Relaxed structures from a DFT study of an ordered monolayer of the phosphonic acid C6H7O3P (R-PO(OH)2 → RPO3H* + ½ H2, R = phenyl) on bare Ru(0001)

They can include metastable forms, forms that only their symmetry keeps from distorting, and reference structures, such as a clean host or a free molecule. Many lattices were held, and may come from another functional. Learned potentials proposed many of the starting structures, and made any amorphous part.

A slab (12 C, 12 H, 6 O, 2 P and 28 Ru atoms), relaxed in rev-vdW-DF2 with the first 14 atoms held:
60
Lattice="-9.4395 2.3357 0 0 -4.6713 0 0 0 36" pbc="T T F"
Ru -5.394 -3.114 1
Ru -2.697 -3.114 1
Ru 0 -3.114 1
Ru -6.742 -0.779 1
Ru -4.045 -0.779 1
Ru -1.349 -0.779 1
Ru -8.091 1.557 1
Ru -1.349 -3.893 3.126
Ru -8.091 -1.557 3.126
Ru -5.394 -1.557 3.126
Ru -2.697 -1.557 3.126
Ru 0 -1.557 3.126
Ru -6.742 0.779 3.126
Ru -4.045 0.779 3.126
Ru -5.387 -3.118 5.281
Ru -2.699 -3.114 5.288
Ru 0.001 -3.117 5.269
Ru -6.742 -0.782 5.27
Ru -4.047 -0.777 5.293
Ru -1.349 -0.781 5.279
Ru -8.088 1.554 5.266
Ru -1.337 -3.893 7.329
Ru -8.092 -1.561 7.285
Ru -5.416 -1.568 7.33
Ru -2.694 -1.553 7.336
Ru -9.404 0.773 7.328
Ru -6.763 0.769 7.328
Ru -4.045 0.78 7.353
O -1.364 -3.952 9.515
O -5.661 -1.698 9.525
O -9.337 0.911 9.464
O -4.093 0.91 9.529
O -2.452 -1.573 9.629
H -2.26 -2.568 9.732
H -6.348 -0.359 9.725
O -6.621 0.634 9.659
P -5.364 -3.108 10.048
P -1.118 -0.705 10.005
C -5.316 -3.047 11.842
H -3.894 -1.412 11.844
C -1.013 -0.696 11.795
H -9.012 0.038 11.826
H -2.451 -3.768 12.062
H -6.717 0.006 12.155
C -0.151 -1.598 12.434
C -4.467 -2.113 12.459
C -1.776 0.201 12.557
C -6.063 0.739 12.63
C -4.366 -2.076 13.848
C -0.047 -1.594 13.825
C -1.662 0.204 13.947
C -5.959 0.785 14.021
H -3.707 -1.344 14.318
H -8.829 0.024 14.32
H -2.246 -3.754 14.531
C -5.112 -2.961 14.63
C -0.796 -0.691 14.581
H -6.527 0.079 14.629
H -5.031 -2.929 15.72
H -0.709 -0.687 15.671

A slab (12 C, 12 H, 6 O, 2 P and 28 Ru atoms), relaxed in rev-vdW-DF2 with the first 14 atoms held:
60
Lattice="-5.394 -4.6713 0 1.3485 -7.007 0 0 0 36" pbc="T T F"
Ru -4.045 -10.121 1
Ru -2.697 -7.786 1
Ru 0 -7.786 1
Ru -4.045 -5.45 1
Ru -1.348 -5.45 1
Ru -2.697 -3.114 1
Ru 0 -3.114 1
Ru -4.045 -8.564 3.126
Ru -1.348 -8.564 3.126
Ru -2.697 -6.228 3.126
Ru 0 -6.228 3.126
Ru -4.045 -3.893 3.126
Ru -1.348 -3.893 3.126
Ru 0 -1.557 3.126
Ru -4.043 -10.127 5.278
Ru -2.695 -7.788 5.294
Ru -0.005 -7.782 5.268
Ru -1.348 -5.458 5.268
Ru -4.032 -5.442 5.287
Ru -2.703 -3.113 5.278
Ru 0.007 -3.113 5.276
Ru -4.061 -8.585 7.342
Ru -1.341 -8.546 7.347
Ru -0.007 -6.232 7.294
Ru -1.34 -3.919 7.301
Ru -0.004 -1.529 7.304
Ru -2.678 -6.25 7.361
Ru -4.062 -3.878 7.364
O -1.351 -4.02 9.423
O 0.002 -1.432 9.426
O -2.809 -6.367 9.543
O -3.935 -3.756 9.552
O -1.114 -8.733 9.72
O -4.284 -8.396 9.719
H 0.104 -3.982 9.74
H -1.458 -1.468 9.742
P -4.167 -6.817 10.037
P -2.575 -3.307 10.038
H -1.583 -5.536 11.526
H -5.141 -4.585 11.535
C -4.4 -6.601 11.805
C -2.322 -3.52 11.804
C -4.897 -5.365 12.262
C -1.815 -4.753 12.255
H -3.786 -8.594 12.365
H -1.575 -8.53 12.369
C -4.108 -7.615 12.725
C -2.594 -2.502 12.725
C -5.05 -5.141 13.628
C -1.634 -4.972 13.618
H -4.073 -11.182 13.979
H -1.251 -5.936 13.965
C -4.25 -7.377 14.093
C -2.424 -2.735 14.091
C -4.707 -6.138 14.545
C -1.955 -3.97 14.538
H -1.291 -8.944 14.807
H -4.017 -8.171 14.808
H -4.814 -5.955 15.617
H -1.824 -4.149 15.609

A slab (12 C, 12 H, 6 O, 2 P and 28 Ru atoms), relaxed in rev-vdW-DF2 with the first 14 atoms held:
60
Lattice="-5.394 -4.6713 0 1.3485 -7.007 0 0 0 36" pbc="T T F"
Ru -4.045 -10.121 1
Ru -2.697 -7.786 1
Ru 0 -7.786 1
Ru -4.045 -5.45 1
Ru -1.348 -5.45 1
Ru -2.697 -3.114 1
Ru 0 -3.114 1
Ru -4.045 -8.564 3.126
Ru -1.348 -8.564 3.126
Ru -2.697 -6.228 3.126
Ru 0 -6.228 3.126
Ru -4.045 -3.893 3.126
Ru -1.348 -3.893 3.126
Ru 0 -1.557 3.126
Ru -4.043 -10.127 5.284
Ru -2.695 -7.788 5.281
Ru -0.001 -7.784 5.286
Ru -4.043 -5.447 5.261
Ru -1.333 -5.443 5.286
Ru -2.695 -3.117 5.276
Ru 0 -3.118 5.276
Ru -4.033 -8.582 7.339
Ru -1.37 -8.589 7.329
Ru -2.69 -6.207 7.303
Ru -4.044 -3.886 7.3
Ru 0.015 -1.539 7.323
Ru 0.023 -6.251 7.369
Ru -1.368 -3.876 7.353
O -2.647 -6.069 9.353
O -4.161 -8.499 9.496
O -1.344 -3.74 9.518
O 0.058 -1.596 9.565
O -0.056 -6.502 9.677
H -0.618 -0.841 9.786
H -2.682 -8.511 9.93
P -0.04 -3.153 10.025
O -1.688 -8.306 10.083
P -1.514 -6.701 10.138
H -3.628 -5.149 11.255
C -1.799 -6.145 11.825
C 0.066 -3.18 11.818
H -3.445 -8.929 11.869
C -2.974 -5.417 12.087
H -1.834 -2.188 12.093
C -4.217 -8.428 12.456
C -0.942 -2.585 12.588
H 0.013 -6.971 12.674
C -0.928 -6.453 12.876
C -3.287 -5.047 13.393
H -4.205 -4.485 13.59
C -4.097 -8.364 13.842
C -0.81 -2.515 13.975
C -1.253 -6.089 14.183
H -3.222 -8.803 14.33
C -2.438 -5.398 14.444
C 0.314 -3.055 14.601
H -1.597 -2.042 14.569
H -0.568 -6.33 15
H -2.689 -5.114 15.47
H 0.418 -2.992 15.688

A slab (12 C, 12 H, 6 O, 2 P and 32 Ru atoms), relaxed in rev-vdW-DF2 with the first 16 atoms held:
64
Lattice="-10.788 0 0 0 -4.6713 0 0 0 36" pbc="T T F"
Ru -8.091 -3.114 1
Ru -5.394 -3.114 1
Ru -2.697 -3.114 1
Ru 0 -3.114 1
Ru -9.44 -0.779 1
Ru -6.742 -0.779 1
Ru -4.045 -0.779 1
Ru -1.348 -0.779 1
Ru -9.44 -3.893 3.126
Ru -6.742 -3.893 3.126
Ru -4.045 -3.893 3.126
Ru -1.348 -3.893 3.126
Ru -8.091 -1.557 3.126
Ru -5.394 -1.557 3.126
Ru -2.697 -1.557 3.126
Ru 0 -1.557 3.126
Ru -8.096 -3.121 5.254
Ru -5.389 -3.122 5.277
Ru -2.7 -3.118 5.289
Ru -0.003 -3.125 5.263
Ru -9.436 -0.786 5.252
Ru -6.739 -0.79 5.263
Ru -4.047 -0.78 5.293
Ru -1.349 -0.784 5.275
Ru -9.41 -3.898 7.288
Ru -6.793 -3.909 7.329
Ru -1.333 -3.899 7.329
Ru -10.734 -1.57 7.327
Ru -8.112 -1.563 7.284
Ru -5.423 -1.572 7.33
Ru -2.692 -1.558 7.345
Ru -4.049 -3.896 7.361
O -1.341 -3.963 9.505
O -5.688 -1.687 9.511
O -10.614 -1.411 9.469
O -4.132 -3.754 9.553
O -6.672 -4.025 9.652
O -2.385 -1.584 9.666
H -6.398 -0.346 9.722
H -2.179 -2.579 9.759
P -1.053 -0.703 10.018
P -5.408 -3.095 10.051
C -5.439 -3.004 11.845
H -10.027 -2.023 11.837
C -0.901 -0.643 11.804
H -3.86 -1.52 11.897
H -7.048 -4.434 12.103
H -2.528 -3.905 12.065
C -10.686 -1.391 12.439
C -4.546 -2.132 12.49
C -1.752 -4.495 12.562
C -6.342 -3.765 12.602
C -10.537 -1.316 13.825
C -1.597 -4.424 13.946
C -4.549 -2.037 13.881
C -6.341 -3.663 13.994
H -9.759 -1.904 14.317
H -3.856 -1.352 14.376
H -2.254 -3.772 14.529
H -7.04 -4.267 14.579
C -5.444 -2.805 14.633
C -0.598 -0.5 14.578
H -5.445 -2.728 15.724
H -0.477 -0.441 15.663

A slab (12 C, 12 H, 6 O, 2 P and 32 Ru atoms), relaxed in rev-vdW-DF2 with the first 16 atoms held:
64
Lattice="-10.788 0 0 0 -4.6713 0 0 0 36" pbc="T T F"
Ru -8.091 -3.114 1
Ru -5.394 -3.114 1
Ru -2.697 -3.114 1
Ru 0 -3.114 1
Ru -9.44 -0.779 1
Ru -6.742 -0.779 1
Ru -4.045 -0.779 1
Ru -1.348 -0.779 1
Ru -9.44 -3.893 3.126
Ru -6.742 -3.893 3.126
Ru -4.045 -3.893 3.126
Ru -1.348 -3.893 3.126
Ru -8.091 -1.557 3.126
Ru -5.394 -1.557 3.126
Ru -2.697 -1.557 3.126
Ru 0 -1.557 3.126
Ru -10.785 -3.121 5.274
Ru -8.094 -3.115 5.286
Ru -5.392 -3.122 5.263
Ru -2.703 -3.12 5.255
Ru -9.44 -0.785 5.29
Ru -6.745 -0.789 5.276
Ru -4.04 -0.785 5.253
Ru -1.346 -0.79 5.264
Ru -9.445 -3.903 7.347
Ru -6.718 -3.895 7.318
Ru -4.015 -3.895 7.29
Ru -1.396 -3.908 7.328
Ru -5.347 -1.559 7.332
Ru -2.722 -1.563 7.289
Ru -0.028 -1.575 7.331
Ru -8.088 -1.565 7.356
O -0.255 -1.697 9.533
O -7.937 -1.566 9.546
O -5.318 -1.341 9.457
O -6.8 -3.967 9.572
O -1.233 -4.02 9.614
O -9.484 -3.795 9.561
H -7.736 -3.614 9.725
H -0.976 -0.338 9.715
P -6.659 -0.869 9.998
P -10.75 -3.103 10.053
H -4.867 -4.109 11.735
C -0.044 -3.103 11.843
C -6.514 -0.849 11.786
H -1.646 -1.638 11.914
H -9.289 -4.601 12.075
H -8.111 -2.261 12.135
C -5.504 -0.064 12.368
C -1 -2.304 12.493
C -10.014 -3.964 12.588
C -7.332 -1.648 12.593
C -5.322 -0.084 13.75
C -1.124 -2.364 13.88
C -10.137 -4.013 13.977
C -7.145 -1.664 13.977
H -4.542 -4.136 14.201
H -1.863 -1.736 14.383
H -9.498 -0.019 14.549
C -0.298 -3.216 14.622
H -7.781 -2.3 14.599
C -6.141 -0.883 14.554
H -5.995 -0.896 15.638
H -0.398 -3.259 15.71

A slab (12 C, 12 H, 6 O, 2 P and 32 Ru atoms), relaxed in rev-vdW-DF2 with the first 16 atoms held:
64
Lattice="0 9.3427 0 -5.394 0 0 0 0 36" pbc="T T F"
Ru -2.697 1.557 1
Ru 0 1.557 1
Ru -4.045 3.893 1
Ru -1.349 3.893 1
Ru -2.697 6.228 1
Ru 0 6.228 1
Ru -4.045 8.564 1
Ru -1.349 8.564 1
Ru -4.045 0.779 3.126
Ru -1.349 0.779 3.126
Ru -2.697 3.114 3.126
Ru 0 3.114 3.126
Ru -4.045 5.45 3.126
Ru -1.349 5.45 3.126
Ru -2.697 7.786 3.126
Ru 0 7.786 3.126
Ru -2.701 1.549 5.263
Ru 0 1.554 5.272
Ru -4.055 3.893 5.276
Ru -1.346 3.893 5.268
Ru -2.693 6.221 5.263
Ru 0 6.225 5.272
Ru -4.047 8.565 5.268
Ru -1.339 8.564 5.276
Ru -4.055 0.776 7.292
Ru -1.362 0.772 7.348
Ru -2.724 3.114 7.313
Ru -0.013 3.114 7.348
Ru -4.031 5.444 7.348
Ru -1.34 5.448 7.292
Ru -5.381 7.785 7.348
Ru -2.671 7.786 7.312
O -0.177 3.059 9.51
O -5.217 7.728 9.51
O -1.614 0.879 9.59
O -2.766 3.092 9.552
O -3.776 5.55 9.591
O -2.627 7.765 9.553
H -3.002 4.041 9.812
H -2.393 8.714 9.811
P -1.403 2.333 10.031
P -3.989 7.004 10.031
C -1.404 2.454 11.821
H -5.168 3.874 11.846
C -3.989 7.126 11.822
H -0.251 8.516 11.848
H -3.046 1.059 12.096
H -2.32 5.764 12.095
C -0.489 3.312 12.454
C -4.921 7.965 12.455
C -2.326 1.723 12.586
C -3.053 6.411 12.586
C -0.498 3.433 13.844
C -4.915 8.083 13.846
C -2.328 1.847 13.976
C -3.054 6.533 13.976
H -5.176 4.101 14.331
H -0.251 8.735 14.334
H -3.05 1.277 14.567
C -1.417 2.702 14.604
H -2.323 5.975 14.566
C -3.984 7.367 14.605
H -1.423 2.798 15.693
H -3.982 7.46 15.694

A slab (12 C, 12 H, 6 O, 2 P and 32 Ru atoms), relaxed in rev-vdW-DF2 with the first 16 atoms held:
64
Lattice="-2.697 9.3427 0 -5.394 0 0 0 0 36" pbc="T T F"
Ru -5.394 1.557 1
Ru -2.697 1.557 1
Ru -4.045 3.893 1
Ru -1.349 3.893 1
Ru -5.394 6.228 1
Ru -2.697 6.228 1
Ru -6.742 8.564 1
Ru -4.045 8.564 1
Ru -4.045 0.779 3.126
Ru -1.349 0.779 3.126
Ru -5.394 3.114 3.126
Ru -2.697 3.114 3.126
Ru -6.742 5.45 3.126
Ru -4.045 5.45 3.126
Ru -5.394 7.786 3.126
Ru -2.697 7.786 3.126
Ru -5.394 1.56 5.275
Ru -2.697 1.553 5.268
Ru -4.056 3.897 5.27
Ru -1.348 3.896 5.281
Ru -5.393 6.228 5.283
Ru -2.702 6.231 5.279
Ru -6.736 8.557 5.284
Ru -4.043 8.566 5.281
Ru -4.048 0.779 7.336
Ru -1.334 0.777 7.293
Ru -5.414 3.117 7.348
Ru -2.727 3.119 7.311
Ru -6.757 5.444 7.348
Ru -4.053 5.454 7.299
Ru -5.35 7.778 7.348
Ru -2.699 7.796 7.349
O -3.925 0.747 9.537
O -5.608 3.1 9.504
O -5.201 7.891 9.515
O -2.807 3.123 9.578
O -1.578 5.301 9.569
O -2.36 7.816 9.69
H -3.094 2.167 9.781
H -2.177 6.819 9.799
P -1.429 3.844 10.032
P -6.401 8.655 10.043
C -1.376 3.784 11.824
C -6.343 8.741 11.834
H -4.952 4.961 11.858
H -5.444 0.609 11.956
H -4.526 7.589 11.999
H -3.172 2.593 12.107
C -4.646 0.112 12.518
C -5.695 4.428 12.459
C -5.308 8.121 12.547
C -2.325 3.09 12.588
C -5.576 4.38 13.846
C -4.616 0.185 13.909
C -5.283 8.202 13.941
C -2.194 3.039 13.978
H -4.738 4.882 14.335
H -5.397 0.739 14.436
H -4.473 7.723 14.496
H -2.935 2.493 14.566
C -1.127 3.684 14.606
C -6.285 8.898 14.621
H -6.424 3.645 15.695
H -6.264 8.956 15.712

A slab (6 C, 6 H, 3 O, 1 P and 20 Ru atoms), relaxed in rev-vdW-DF2 with the first 10 atoms held:
36
Lattice="-6.7425 -2.3357 0 0 -4.6713 0 0 0 36" pbc="T T F"
Ru -4.045 -5.45 1
Ru -5.394 -3.114 1
Ru -2.697 -3.114 1
Ru 0 -3.114 1
Ru -1.349 -0.779 1
Ru -5.394 -6.228 3.126
Ru -4.045 -3.893 3.126
Ru -1.349 -3.893 3.126
Ru -2.697 -1.557 3.126
Ru 0 -1.557 3.126
Ru -4.046 -5.456 5.27
Ru -5.39 -3.121 5.27
Ru -2.694 -3.118 5.277
Ru -0.001 -3.12 5.28
Ru -1.344 -0.785 5.278
Ru -5.359 -6.23 7.31
Ru -4.067 -3.895 7.306
Ru -1.359 -3.906 7.339
Ru -6.694 -3.902 7.362
Ru -2.736 -1.568 7.357
O -1.531 -3.998 9.524
O -6.667 -3.715 9.525
O -2.482 -1.643 9.68
H -2.225 -2.632 9.768
P -1.188 -0.725 10.055
C -1.121 -0.656 11.842
H -6.102 -4.233 11.972
H -2.882 -4.07 12.007
C -2.089 -4.594 12.548
C -0.103 -1.327 12.534
C -2.029 -4.527 13.939
C -0.052 -1.258 13.927
H -6.005 -4.122 14.467
H -2.772 -3.943 14.486
C -1.01 -0.522 14.627
H -0.964 -0.464 15.717

A slab (6 C, 6 H, 3 O, 1 P and 20 Ru atoms), relaxed in rev-vdW-DF2 with the first 10 atoms held:
36
Lattice="-6.7425 -2.3357 0 0 -4.6713 0 0 0 36" pbc="T T F"
Ru -4.045 -5.45 1
Ru -5.394 -3.114 1
Ru -2.697 -3.114 1
Ru 0 -3.114 1
Ru -1.349 -0.779 1
Ru -5.394 -6.228 3.126
Ru -4.045 -3.893 3.126
Ru -1.349 -3.893 3.126
Ru -2.697 -1.557 3.126
Ru 0 -1.557 3.126
Ru -6.741 -5.457 5.27
Ru -4.046 -5.458 5.278
Ru -5.39 -3.12 5.278
Ru -2.696 -3.117 5.277
Ru -1.345 -0.785 5.272
Ru -4.031 -3.906 7.335
Ru -1.324 -3.894 7.307
Ru -0.032 -1.558 7.31
Ru -5.437 -6.235 7.363
Ru -2.653 -1.567 7.358
O -5.473 -6.027 9.519
O -3.865 -3.997 9.504
O -2.927 -1.656 9.745
H -3.203 -2.649 9.79
P -4.205 -5.388 10.065
H -6.091 -3.981 11.674
C -4.329 -5.235 11.844
H -2.591 -1.767 12.311
C -5.384 -4.461 12.358
C -3.413 -5.841 12.714
C -5.517 -4.3 13.736
C -3.557 -5.679 14.093
H -6.329 -3.687 14.134
C -4.605 -4.91 14.603
H -2.848 -1.488 14.771
H -4.712 -4.782 15.683

A slab (6 C, 6 H, 3 O, 1 P and 20 Ru atoms), relaxed in rev-vdW-DF2 with the first 10 atoms held:
36
Lattice="-6.7425 -2.3357 0 0 -4.6713 0 0 0 36" pbc="T T F"
Ru -4.045 -5.45 1
Ru -5.394 -3.114 1
Ru -2.697 -3.114 1
Ru 0 -3.114 1
Ru -1.349 -0.779 1
Ru -5.394 -6.228 3.126
Ru -4.045 -3.893 3.126
Ru -1.349 -3.893 3.126
Ru -2.697 -1.557 3.126
Ru 0 -1.557 3.126
Ru -4.041 -5.457 5.284
Ru -5.392 -3.121 5.277
Ru -2.696 -3.12 5.277
Ru -0.003 -3.119 5.269
Ru -1.344 -0.78 5.268
Ru -4.058 -3.902 7.338
Ru -1.321 -3.903 7.311
Ru -0.022 -1.557 7.307
Ru -5.437 -6.233 7.356
Ru -2.656 -1.573 7.36
O -4.212 -3.805 9.509
O -2.621 -1.76 9.514
O -5.169 -6.15 9.74
H -4.897 -5.159 9.788
P -3.884 -2.409 10.062
H -2.018 -3.838 11.678
C -3.752 -2.545 11.844
H -5.459 -5.968 12.307
C -2.704 -3.327 12.36
C -4.643 -1.901 12.712
C -2.553 -3.456 13.739
H -1.746 -4.074 14.141
C -4.481 -2.032 14.093
C -3.439 -2.807 14.605
H -5.17 -6.192 14.769
H -3.317 -2.908 15.686
